Relaxed structures from a DFT study of Si on Hf's site next to a vacancy of O in HfO2 (Pca21)

They can include metastable forms and reference structures, such as a clean host or a free molecule. Learned potentials proposed many of the starting structures, and made any amorphous part.

A periodic cell (Hf47O95Si, charge +2), relaxed in HSE06:
143
Lattice="-5.245 -10.0681 5.0615 -5.245 5.0341 -10.1229 5.245 -5.0341 -10.1229" pbc="T T T"
Hf -0.106 -1.138 -17.76
O -1.406 0.185 -16.553
O -1.367 -4.813 -16.433
O -0.698 -2.152 -15.938
Hf 0.199 -3.803 -15.193
Hf -2.444 -1.169 -15.216
Hf -2.375 -6.035 -15.065
O -1.22 0.182 -13.967
O -1.201 -4.83 -13.915
O -3.836 -0.194 -13.927
O -3.816 -5.177 -13.846
O -4.457 -7.871 -13.728
O -1.9 -7.222 -13.411
O -4.549 -2.84 -13.383
O 0.705 -2.826 -13.404
O -1.919 -2.162 -13.401
Hf -2.764 -8.931 -12.652
Hf 2.434 -3.857 -12.65
Hf -0.177 -1.156 -12.658
Hf -2.816 1.184 -12.673
Hf -5.392 -6.204 -12.631
Hf -0.165 -6.22 -12.614
Hf -2.808 -3.788 -12.587
O 3.679 -5.006 -11.537
O -1.417 -9.892 -11.371
O -4.068 -5.186 -11.353
O 1.133 -5.195 -11.367
O -1.455 -4.86 -11.382
O -4.031 -0.138 -11.383
O -1.418 0.21 -11.403
O -4.04 -10.224 -11.338
O -3.406 -7.818 -10.984
O -5.983 -7.227 -10.876
O -0.739 -7.23 -10.852
O -0.734 -2.184 -10.883
O -3.385 2.316 -10.929
O 1.914 -2.859 -10.842
O -3.366 -2.823 -10.831
O -5.965 -2.159 -10.839
Hf 2.777 -6.189 -10.155
Hf -2.451 -11.242 -10.091
Hf -5.074 -8.88 -10.106
Hf 0.169 -8.883 -10.1
Hf -2.478 -6.206 -10.114
Hf -5.101 -3.845 -10.097
Hf 0.148 -3.843 -10.105
Hf -2.445 -1.155 -10.119
Hf -5.081 1.188 -10.12
O 4.253 -4.699 -9.098
O 1.471 -5.179 -8.852
O -3.845 -0.197 -8.861
O -1.205 0.163 -8.865
O -3.816 -10.236 -8.833
O -1.189 -9.889 -8.835
O -3.845 -5.213 -8.835
O -1.205 -4.859 -8.85
O -6.491 -4.842 -8.839
O -6.46 0.194 -8.847
O -7.128 -7.24 -8.352
O -1.884 -12.249 -8.294
O -4.504 -7.882 -8.329
O 0.748 -7.867 -8.32
O -1.904 -7.239 -8.34
O 3.372 -7.14 -8.339
O -4.569 -2.859 -8.295
O 0.707 -2.836 -8.322
O -7.185 -2.179 -8.328
O -1.921 -2.185 -8.326
O -4.518 2.157 -8.322
Hf -0.149 -11.259 -7.587
Hf -2.771 -8.906 -7.557
Hf 2.491 -8.841 -7.601
Hf -5.429 -6.232 -7.566
Hf -0.18 -6.211 -7.583
Hf -8.021 -3.873 -7.62
Hf -2.814 -3.85 -7.574
Hf 2.429 -3.817 -7.568
Hf -5.445 -1.175 -7.591
Hf -0.18 -1.176 -7.566
Hf -2.797 1.144 -7.59
O 1.274 -10.404 -6.257
O -4.03 -10.268 -6.304
O -1.374 -9.982 -6.297
O -4.081 -5.211 -6.304
O 1.197 -5.229 -6.323
O -6.771 -4.924 -6.315
O -1.447 -4.871 -6.317
O -4.053 -0.203 -6.321
O -1.418 0.184 -6.341
O -9.354 -4.273 -5.958
O -6.249 -2.303 -5.859
O -3.315 -7.913 -5.78
O 1.925 -7.937 -5.787
O -0.716 -7.251 -5.805
O -5.928 -7.227 -5.765
O 1.887 -2.861 -5.79
O -3.425 -2.823 -5.8
O -0.756 -2.203 -5.809
O -3.313 2.178 -5.797
O -0.664 -12.439 -5.701
Hf -2.473 -1.159 -5.078
Hf -2.458 -11.279 -5.018
Hf -5.061 -8.908 -5.043
Hf 0.18 -8.903 -5.035
Hf -2.462 -6.227 -5.042
Hf -5.103 -3.857 -5.049
Hf 0.145 -3.869 -5.05
Si 0.032 -13.705 -4.879
Hf -7.659 -6.251 -4.94
O -3.808 -10.272 -3.761
O -1.178 -9.903 -3.772
O -3.836 -5.227 -3.784
O -6.417 -4.863 -3.764
O -1.224 -4.862 -3.789
O -3.841 -0.186 -3.788
O -1.217 0.184 -3.846
O -8.967 -5.357 -3.642
O 0.688 -2.868 -3.277
O -4.536 -2.847 -3.283
O -1.898 -2.202 -3.303
O -1.878 -12.245 -3.225
O -4.508 -7.91 -3.24
O -7.081 -7.28 -3.247
O -1.906 -7.219 -3.25
Hf -2.776 -8.894 -2.505
Hf -5.378 -6.234 -2.499
Hf -0.171 -6.197 -2.517
Hf -2.802 -3.872 -2.531
Hf -0.284 -1.203 -2.538
O -1.408 -9.905 -1.254
O -1.418 -4.829 -1.254
O -4.042 -10.266 -1.19
O -4.029 -5.211 -1.243
O -3.347 -2.828 -0.759
O -3.323 -7.897 -0.718
O -5.941 -7.206 -0.699
O -0.693 -2.161 -0.732
Hf -2.461 -11.262 0.02
Hf -5.083 -8.875 0.024
Hf -2.466 -6.201 0.006
O -3.827 -5.192 1.302
O -3.842 -10.305 1.439
O -4.485 -7.86 1.79

A periodic cell (Hf47O95Si, charge +1, net moment 1 μB), relaxed in HSE06:
143
Lattice="-5.245 -10.0681 5.0615 -5.245 5.0341 -10.1229 5.245 -5.0341 -10.1229" pbc="T T T"
Hf -0.135 -1.068 -17.875
O -1.385 0.209 -16.6
O -1.416 -4.839 -16.446
O -0.696 -2.147 -15.979
Hf -2.455 -6.187 -15.163
Hf 0.139 -3.823 -15.205
Hf -2.423 -1.162 -15.244
Si -4.947 -8.694 -15.097
O -1.213 0.192 -13.988
O -3.823 -5.22 -13.897
O -1.214 -4.844 -13.921
O -3.826 -0.197 -13.931
O -4.587 -7.936 -13.529
O -1.906 -7.209 -13.378
O -4.534 -2.86 -13.372
O 0.706 -2.854 -13.378
O -1.901 -2.173 -13.424
Hf -2.762 -8.909 -12.688
Hf -0.172 -6.204 -12.651
Hf 2.405 -3.836 -12.679
Hf -0.185 -1.155 -12.672
Hf -2.807 1.173 -12.685
Hf -5.392 -6.228 -12.642
Hf -2.788 -3.838 -12.644
O -4.02 -10.251 -11.45
O -1.406 -9.878 -11.377
O -4.033 -5.209 -11.378
O 1.216 -5.214 -11.388
O -1.41 -4.842 -11.384
O -4.032 -0.147 -11.385
O -1.419 0.193 -11.408
O -3.358 -7.86 -10.936
O -5.958 -7.21 -10.851
O -3.337 -2.837 -10.854
O -0.707 -2.17 -10.866
O -3.396 2.291 -10.943
O -0.71 -7.203 -10.846
O 1.945 -2.906 -10.841
O -5.959 -2.164 -10.816
Hf -5.054 -8.888 -10.155
Hf 2.756 -6.195 -10.152
Hf -2.443 -11.246 -10.12
Hf 0.168 -8.883 -10.105
Hf -2.458 -6.21 -10.121
Hf -5.086 -3.866 -10.103
Hf 0.156 -3.854 -10.118
Hf -2.454 -1.171 -10.116
Hf -5.085 1.195 -10.126
O 4.233 -4.721 -9.264
O -3.832 -10.246 -8.885
O 1.446 -5.174 -8.854
O -1.206 -4.848 -8.851
O -3.842 -0.16 -8.867
O -1.197 -9.883 -8.833
O -3.829 -5.218 -8.844
O -6.454 -4.849 -8.834
O -6.454 0.214 -8.846
O -1.209 0.188 -8.842
O -4.484 2.238 -8.371
O -1.919 -12.221 -8.286
O -4.518 -7.892 -8.34
O 0.735 -7.858 -8.325
O -7.143 -7.233 -8.338
O -1.908 -7.23 -8.334
O 3.354 -7.12 -8.34
O -4.542 -2.848 -8.315
O 0.688 -2.83 -8.33
O -7.203 -2.17 -8.263
O -1.925 -2.169 -8.313
Hf -0.158 -11.254 -7.565
Hf -2.783 -8.912 -7.582
Hf 2.471 -8.845 -7.59
Hf -5.438 -6.226 -7.583
Hf -0.178 -6.206 -7.583
Hf -2.809 -3.853 -7.579
Hf 2.417 -3.797 -7.58
Hf -5.437 -1.18 -7.588
Hf -0.18 -1.168 -7.563
Hf -2.805 1.151 -7.556
Hf -8.144 -3.819 -7.482
O -4.027 -10.281 -6.337
O 1.217 -10.261 -6.308
O -1.401 -9.983 -6.296
O -4.093 -5.203 -6.311
O 1.205 -5.211 -6.329
O -6.822 -4.937 -6.297
O -1.441 -4.865 -6.316
O -4.06 -0.178 -6.334
O -1.419 0.186 -6.276
O -3.317 -7.913 -5.794
O 1.917 -7.888 -5.789
O -5.931 -7.248 -5.767
O -0.717 -7.239 -5.805
O 1.904 -2.851 -5.787
O -3.353 -2.846 -5.781
O -6.004 -2.214 -5.805
O -0.725 -2.182 -5.787
O -3.325 2.166 -5.765
O -0.653 -12.483 -5.715
O -8.651 -2.88 -5.63
Hf -5.046 -8.93 -5.055
Hf -2.427 -11.309 -5.025
Hf 0.175 -8.895 -5.039
Hf -2.457 -6.228 -5.043
Hf -5.085 -3.851 -5.032
Hf 0.157 -3.863 -5.046
Hf -2.469 -1.188 -5.034
Hf -7.638 -6.304 -4.947
O -9.019 -5.169 -3.887
O -3.812 -10.275 -3.792
O -1.182 -9.906 -3.782
O -3.81 -5.225 -3.777
O -6.401 -4.877 -3.761
O -1.203 -4.868 -3.784
O -3.854 -0.184 -3.804
O -1.229 0.23 -3.678
O -4.511 -7.905 -3.262
O -1.895 -7.23 -3.255
O -4.528 -2.853 -3.262
O 0.701 -2.856 -3.273
O -1.905 -2.19 -3.277
O -1.923 -12.213 -3.207
O -7.114 -7.238 -3.201
Hf -2.779 -8.907 -2.518
Hf -5.36 -6.229 -2.488
Hf -0.163 -6.214 -2.51
Hf -2.782 -3.862 -2.519
Hf -0.192 -1.184 -2.487
O -1.402 -9.884 -1.252
O -4.035 -10.256 -1.224
O -4.023 -5.218 -1.238
O -1.411 -4.841 -1.249
O -3.337 -7.89 -0.734
O -5.944 -7.214 -0.699
O -3.338 -2.855 -0.733
O -0.744 -2.134 -0.732
Hf -2.447 -11.226 0.033
Hf -5.071 -8.889 0.041
Hf -2.467 -6.216 0.032
O -3.828 -5.186 1.291
O -3.829 -10.264 1.364
O -4.517 -7.826 1.75
O -4.607 -9.806 3.824

A periodic cell (Hf47O95Si), relaxed in HSE06:
143
Lattice="-5.245 -10.0681 5.0615 -5.245 5.0341 -10.1229 5.245 -5.0341 -10.1229" pbc="T T T"
Hf -0.216 -1.122 -17.758
O -1.406 -4.84 -16.441
O -1.394 0.21 -16.426
O -0.707 -2.159 -15.919
Hf -2.415 -6.191 -15.151
Hf 0.173 -3.84 -15.182
Hf -2.445 -1.177 -15.18
Si -4.762 -8.55 -14.896
O -3.841 -5.221 -13.905
O -1.214 -4.838 -13.916
O -3.829 -0.195 -13.913
O -1.205 0.18 -13.919
O -4.553 -2.871 -13.38
O 0.709 -2.854 -13.381
O -1.922 -2.175 -13.373
O -4.501 -7.824 -13.341
O -1.91 -7.182 -13.336
Hf 2.47 -3.884 -12.662
Hf -0.172 -1.178 -12.655
Hf -2.748 -8.885 -12.634
Hf -5.443 -6.157 -12.609
Hf -0.158 -6.199 -12.644
Hf -2.798 -3.851 -12.636
Hf -2.801 1.185 -12.642
O 3.682 -5.038 -11.529
O -4.013 -10.256 -11.442
O -1.395 -9.868 -11.373
O -4.044 -5.208 -11.369
O 1.148 -5.175 -11.384
O -1.438 -4.846 -11.381
O -4.033 -0.199 -11.385
O -1.408 0.186 -11.393
O -0.698 -2.169 -10.85
O -3.322 -7.902 -10.831
O -5.931 -7.194 -10.821
O -0.708 -7.193 -10.829
O -3.337 -2.853 -10.84
O 2.004 -2.866 -10.839
O -5.952 -2.176 -10.831
O -3.289 2.12 -10.797
Hf -2.445 -11.252 -10.12
Hf -5.065 -8.9 -10.12
Hf 0.191 -8.863 -10.14
Hf -2.46 -6.212 -10.111
Hf 2.802 -6.171 -10.117
Hf -5.081 -3.853 -10.094
Hf 0.15 -3.862 -10.115
Hf -2.461 -1.161 -10.123
Hf -5.068 1.18 -10.11
O -3.818 -10.259 -8.865
O -1.202 -9.857 -8.854
O 1.348 -5.242 -8.861
O -1.229 -4.843 -8.854
O -1.231 0.204 -8.865
O -3.844 -5.228 -8.847
O 3.922 -4.869 -8.816
O -6.471 -4.85 -8.844
O -3.841 -0.187 -8.845
O -6.458 0.177 -8.85
O 0.742 -2.828 -8.358
O -1.866 -12.245 -8.287
O -4.518 -7.921 -8.282
O 0.707 -7.921 -8.299
O -7.147 -7.212 -8.315
O -1.924 -7.219 -8.303
O 3.333 -7.247 -8.303
O -4.538 -2.869 -8.3
O -7.173 -2.177 -8.275
O -1.916 -2.181 -8.33
O -4.527 2.229 -8.33
Hf -0.113 -11.209 -7.704
Hf -2.785 -8.919 -7.562
Hf 2.466 -8.891 -7.581
Hf -5.409 -6.209 -7.59
Hf -0.175 -6.222 -7.594
Hf -8.062 -3.919 -7.57
Hf -2.787 -3.867 -7.58
Hf 2.463 -3.895 -7.617
Hf -5.42 -1.182 -7.576
Hf -0.194 -1.177 -7.595
Hf -2.805 1.197 -7.596
O -9.108 -5.389 -6.45
O -4.051 -10.256 -6.321
O 1.204 -10.342 -6.312
O -1.388 -10.16 -6.298
O -4.003 -5.249 -6.32
O 1.224 -5.244 -6.325
O -1.394 -4.874 -6.323
O -6.594 -4.81 -6.317
O -4.038 -0.169 -6.328
O -1.41 0.192 -6.347
O -3.306 -7.942 -5.756
O 1.918 -7.932 -5.764
O -0.731 -7.291 -5.814
O -5.955 -7.185 -5.782
O -3.336 -2.863 -5.797
O 1.921 -2.874 -5.776
O -5.95 -2.159 -5.753
O -0.71 -2.19 -5.824
O -3.315 2.17 -5.762
O -8.568 -2.931 -5.6
Hf -5.107 -8.877 -5.073
Hf -7.726 -6.173 -5.092
Hf -2.446 -6.219 -5.054
Hf -5.062 -3.866 -5.057
Hf -2.443 -1.177 -5.061
Hf -2.56 -11.253 -4.952
Hf 0.184 -8.926 -5.045
Hf 0.183 -3.85 -5.044
O -9.165 -4.988 -3.942
O -3.872 -10.234 -3.798
O -1.24 -9.864 -3.789
O -3.833 -5.221 -3.798
O -1.2 -4.877 -3.805
O -6.471 -4.834 -3.788
O -3.837 -0.204 -3.799
O -1.207 0.187 -3.838
O -4.562 -7.889 -3.25
O -1.896 -2.223 -3.322
O -1.916 -12.213 -3.209
O -1.924 -7.201 -3.237
O -7.201 -7.15 -3.216
O -4.546 -2.868 -3.238
O 0.712 -2.863 -3.244
Hf -2.81 -8.867 -2.515
Hf -5.418 -6.198 -2.524
Hf -0.164 -6.206 -2.523
Hf -2.781 -3.852 -2.528
Hf -0.175 -1.144 -2.476
O -4.04 -10.258 -1.293
O -1.423 -9.869 -1.252
O -4.026 -5.221 -1.262
O -1.407 -4.856 -1.266
O -3.33 -7.89 -0.725
O -5.937 -7.186 -0.697
O -3.333 -2.846 -0.736
O -0.697 -2.199 -0.708
Hf -2.463 -11.258 0.005
Hf -5.077 -8.91 -0.009
Hf -2.435 -6.219 0.009
O -3.837 -10.226 1.205
O -3.841 -5.227 1.259
O -4.522 -7.903 1.834

A periodic cell (Hf47O95Si, charge +2), relaxed in DD-r2SCAN (21.2% exact exchange):
143
Lattice="-5.2256 -10.0338 5.043 -5.2256 5.0169 -10.086 5.2256 -5.0169 -10.086" pbc="T T T"
Hf -0.102 -1.139 -17.691
O -1.388 0.189 -16.488
O -1.352 -4.797 -16.372
O -0.685 -2.141 -15.866
Hf -2.432 -1.166 -15.159
Hf 0.204 -3.796 -15.135
Hf -2.365 -6.018 -15.01
O -1.199 -4.809 -13.863
O -3.824 -0.198 -13.876
O -1.218 0.186 -13.914
O -3.803 -5.164 -13.798
O -4.431 -7.851 -13.692
O -1.892 -7.191 -13.35
O -4.532 -2.837 -13.323
O 0.701 -2.825 -13.342
O -1.912 -2.148 -13.34
Hf -2.749 -8.902 -12.608
Hf -5.362 -6.185 -12.587
Hf -0.157 -6.196 -12.567
Hf 2.432 -3.845 -12.602
Hf -0.169 -1.151 -12.611
Hf -2.799 1.178 -12.628
Hf -2.79 -3.779 -12.543
O 3.673 -4.983 -11.485
O -1.4 0.216 -11.36
O -4.014 -10.196 -11.297
O -1.401 -9.854 -11.331
O -4.04 -5.174 -11.314
O 1.14 -5.182 -11.324
O -1.437 -4.838 -11.34
O -4.002 -0.144 -11.341
O -3.387 -7.796 -10.94
O -3.365 2.304 -10.885
O -5.949 -7.199 -10.831
O -0.727 -7.2 -10.801
O 1.916 -2.857 -10.791
O -3.341 -2.822 -10.78
O -0.72 -2.169 -10.831
O -5.931 -2.145 -10.791
Hf -2.437 -11.202 -10.056
Hf -5.052 -8.855 -10.07
Hf 0.173 -8.856 -10.065
Hf -2.465 -6.184 -10.077
Hf 2.769 -6.169 -10.113
Hf -5.076 -3.833 -10.061
Hf 0.151 -3.831 -10.068
Hf -2.432 -1.15 -10.082
Hf -5.057 1.181 -10.082
O 4.231 -4.678 -9.057
O -3.804 -10.207 -8.801
O -1.188 -9.851 -8.804
O -3.832 -5.201 -8.804
O 1.461 -5.17 -8.818
O -6.465 -4.822 -8.809
O -1.204 -4.837 -8.818
O -3.832 -0.202 -8.828
O -6.438 0.198 -8.815
O -1.201 0.168 -8.831
O -1.879 -12.202 -8.256
O -4.487 -7.863 -8.289
O 0.744 -7.849 -8.279
O -7.099 -7.211 -8.315
O -1.897 -7.208 -8.3
O 3.356 -7.112 -8.293
O -4.551 -2.857 -8.254
O 0.706 -2.834 -8.28
O -7.156 -2.166 -8.294
O -1.912 -2.171 -8.286
O -4.503 2.14 -8.278
Hf -0.143 -11.222 -7.562
Hf 2.484 -8.818 -7.571
Hf -0.172 -6.187 -7.557
Hf -7.982 -3.859 -7.596
Hf -5.417 -1.169 -7.565
Hf -2.779 1.138 -7.56
Hf -2.754 -8.879 -7.529
Hf -5.401 -6.211 -7.54
Hf -2.796 -3.84 -7.548
Hf 2.431 -3.811 -7.544
Hf -0.172 -1.172 -7.539
O -4.003 -10.239 -6.281
O -1.357 -9.945 -6.274
O -4.053 -5.199 -6.282
O 1.207 -5.218 -6.3
O -6.735 -4.902 -6.294
O -1.428 -4.849 -6.295
O -4.026 -0.21 -6.296
O -1.399 0.188 -6.313
O 1.279 -10.373 -6.238
O -9.33 -4.3 -5.944
O 1.929 -7.919 -5.754
O -0.703 -7.22 -5.774
O 1.895 -2.86 -5.761
O -3.398 -2.821 -5.767
O -6.221 -2.297 -5.832
O -0.74 -2.19 -5.778
O -3.29 2.164 -5.764
O -0.652 -12.403 -5.685
O -3.292 -7.893 -5.748
O -5.897 -7.195 -5.733
Hf -2.454 -1.157 -5.052
Hf -2.444 -11.239 -5.002
Hf -5.039 -8.879 -5.025
Hf 0.183 -8.874 -5.017
Hf -2.448 -6.203 -5.025
Hf 0.151 -3.856 -5.031
Hf -5.078 -3.849 -5.032
Si 0.031 -13.671 -4.868
Hf -7.631 -6.224 -4.926
O -1.173 -9.868 -3.76
O -3.824 -5.214 -3.772
O -6.396 -4.84 -3.753
O -1.22 -4.84 -3.776
O -3.826 -0.19 -3.772
O -1.208 0.19 -3.824
O -3.794 -10.243 -3.749
O -8.938 -5.344 -3.63
O 0.687 -2.86 -3.255
O -4.518 -2.843 -3.264
O -1.885 -2.185 -3.273
O -1.865 -12.201 -3.209
O -4.493 -7.891 -3.218
O -7.058 -7.248 -3.227
O -1.899 -7.189 -3.229
Hf -2.759 -8.868 -2.496
Hf -5.354 -6.212 -2.492
Hf -0.164 -6.173 -2.508
Hf -2.784 -3.858 -2.524
Hf -0.263 -1.187 -2.513
O -1.389 -9.869 -1.252
O -1.399 -4.806 -1.251
O -4.014 -10.238 -1.188
O -4.003 -5.199 -1.241
O -3.298 -7.879 -0.705
O -5.908 -7.176 -0.687
O -3.325 -2.826 -0.747
O -0.678 -2.145 -0.71
Hf -2.445 -11.224 0.018
Hf -5.058 -8.849 0.023
Hf -2.452 -6.179 0.004
O -3.815 -5.182 1.294
O -3.823 -10.272 1.429
O -4.466 -7.84 1.792

A periodic cell (Hf47O95Si, charge +1, net moment 1 μB), relaxed in DD-r2SCAN (21.2% exact exchange):
143
Lattice="-5.2256 -10.0338 5.043 -5.2256 5.0169 -10.086 5.2256 -5.0169 -10.086" pbc="T T T"
Hf -0.136 -1.067 -17.805
O -1.371 0.214 -16.534
O -1.404 -4.818 -16.385
O -0.688 -2.134 -15.908
Hf -2.417 -1.157 -15.186
Hf -2.447 -6.165 -15.107
Hf 0.139 -3.813 -15.145
Si -4.926 -8.667 -15.032
O -1.217 -4.822 -13.868
O -3.821 -0.204 -13.88
O -1.218 0.196 -13.934
O -3.817 -5.208 -13.846
O -4.574 -7.912 -13.466
O -1.9 -2.159 -13.361
O -1.907 -7.176 -13.315
O -4.525 -2.857 -13.311
O 0.698 -2.852 -13.315
Hf -2.752 -8.878 -12.639
Hf -5.372 -6.204 -12.593
Hf -0.172 -6.182 -12.603
Hf -2.779 -3.827 -12.596
Hf 2.399 -3.827 -12.625
Hf -0.183 -1.15 -12.624
Hf -2.796 1.166 -12.639
O -3.997 -10.224 -11.407
O -1.407 0.199 -11.364
O -1.395 -9.839 -11.333
O -4.013 -5.196 -11.335
O 1.211 -5.2 -11.345
O -1.401 -4.821 -11.341
O -4.011 -0.152 -11.342
O -3.342 -7.841 -10.882
O -3.382 2.28 -10.897
O -5.93 -7.178 -10.798
O -0.704 -7.172 -10.793
O 1.941 -2.904 -10.786
O -3.321 -2.835 -10.8
O -0.7 -2.154 -10.813
O -5.932 -2.149 -10.764
Hf -2.436 -11.206 -10.081
Hf -5.039 -8.862 -10.117
Hf 0.165 -8.856 -10.067
Hf -2.452 -6.187 -10.082
Hf 2.744 -6.172 -10.116
Hf -5.07 -3.854 -10.063
Hf 0.151 -3.842 -10.079
Hf -2.447 -1.165 -10.077
Hf -5.068 1.188 -10.089
O 4.204 -4.696 -9.22
O -3.826 -10.218 -8.851
O -1.201 -9.846 -8.8
O -3.826 -5.207 -8.81
O 1.43 -5.165 -8.822
O -6.441 -4.823 -8.795
O -1.212 -4.826 -8.818
O -3.836 -0.164 -8.832
O -6.438 0.218 -8.813
O -1.213 0.194 -8.808
O -4.508 -7.874 -8.295
O 0.725 -7.839 -8.282
O -7.122 -7.204 -8.297
O -1.908 -7.199 -8.29
O 3.334 -7.09 -8.295
O -4.531 -2.845 -8.271
O 0.68 -2.83 -8.285
O -1.924 -2.155 -8.27
O -4.472 2.224 -8.33
O -1.918 -12.175 -8.243
O -7.182 -2.156 -8.22
Hf -2.773 -8.884 -7.551
Hf 2.461 -8.818 -7.561
Hf -5.419 -6.204 -7.553
Hf -0.177 -6.183 -7.555
Hf 2.415 -3.792 -7.559
Hf -5.416 -1.174 -7.558
Hf -0.157 -11.215 -7.536
Hf -8.111 -3.809 -7.454
Hf -2.798 -3.842 -7.55
Hf -0.178 -1.164 -7.534
Hf -2.794 1.145 -7.526
O -4.004 -10.254 -6.311
O 1.218 -10.232 -6.285
O -1.389 -9.943 -6.27
O -4.07 -5.193 -6.287
O 1.21 -5.2 -6.308
O -6.788 -4.914 -6.269
O -1.427 -4.843 -6.293
O -4.037 -0.184 -6.307
O -1.408 0.19 -6.251
O -3.3 -7.894 -5.759
O 1.915 -7.87 -5.754
O -0.71 -7.207 -5.772
O 1.905 -2.851 -5.758
O -5.977 -2.2 -5.772
O -0.716 -2.169 -5.753
O -0.645 -12.44 -5.685
O -5.906 -7.216 -5.733
O -3.335 -2.844 -5.747
O -3.308 2.152 -5.732
O -8.614 -2.878 -5.594
Hf -2.419 -11.268 -5.006
Hf -5.03 -8.902 -5.035
Hf 0.173 -8.867 -5.02
Hf -2.449 -6.204 -5.024
Hf 0.157 -3.853 -5.03
Hf -5.07 -3.842 -5.013
Hf -2.46 -1.183 -5.013
Hf -7.615 -6.279 -4.927
O -8.998 -5.148 -3.875
O -3.806 -10.247 -3.777
O -1.186 -9.867 -3.766
O -3.805 -5.214 -3.763
O -1.206 -4.846 -3.771
O -3.845 -0.188 -3.787
O -6.387 -4.855 -3.745
O -1.227 0.231 -3.662
O 0.693 -2.854 -3.253
O -1.904 -2.177 -3.251
O -1.921 -12.165 -3.185
O -4.504 -7.887 -3.236
O -7.099 -7.204 -3.179
O -1.896 -7.198 -3.231
O -4.519 -2.851 -3.239
Hf -2.769 -8.88 -2.507
Hf -5.342 -6.206 -2.478
Hf -0.163 -6.191 -2.5
Hf -2.773 -3.853 -2.51
Hf -0.191 -1.182 -2.473
O -4.015 -10.227 -1.218
O -1.392 -9.846 -1.245
O -4.002 -5.207 -1.233
O -1.4 -4.82 -1.244
O -3.32 -7.87 -0.72
O -5.918 -7.185 -0.685
O -3.322 -2.852 -0.719
O -0.737 -2.122 -0.716
Hf -2.44 -11.19 0.034
Hf -5.053 -8.862 0.042
Hf -2.46 -6.194 0.033
O -3.821 -5.175 1.287
O -3.821 -10.235 1.362
O -4.504 -7.806 1.752
O -4.59 -9.775 3.817
